Relaxed surfaces of CuAl3As2Se2 (P-4m2)

Miller indices refer to the conventional cell with roughly a = 4.0 Å, c = 11.4 Å. A slab's termination, or an adsorbate's site, needn't be the most stable one. Unless it was free, the lattice is the bulk crystal's, which may come from another functional.

A (001) slab (3 Al, 2 As, 1 Cu and 2 Se atoms), relaxed in r2SCAN with the first 4 atoms held:
8
Lattice="3.973 0 0 0 3.973 0 0 0 24.0354" pbc="T T F"
Al 1.986 1.986 9.854
As 0 1.986 11.273
Al 0 0 12.706
As 1.986 0 14.139
Cu 0 0 7.342
Se 1.986 0 8.326
Al 1.986 1.986 15.642
Se 0 1.986 16.954
